Relaxed crystal structures

HfMoC2 (R3m), relaxed in r2SCAN:
{"group": "R3m", "cell": {"a": 3.116, "c": 16.295}, "sites": [["Hf", "3a", 0, 0, 0], ["Mo", "3a", 0, 0, 0.1762], ["C", "3a", 0, 0, 0.427], ["C", "3a", 0, 0, 0.5854]]}

HfNbC2 (R3m), relaxed in r2SCAN:
{"group": "R3m", "cell": {"a": 3.183, "c": 16.59}, "sites": [["Hf", "3a", 0, 0, 0], ["Nb", "3a", 0, 0, 0.1747], ["C", "3a", 0, 0, 0.4245], ["C", "3a", 0, 0, 0.5889]]}
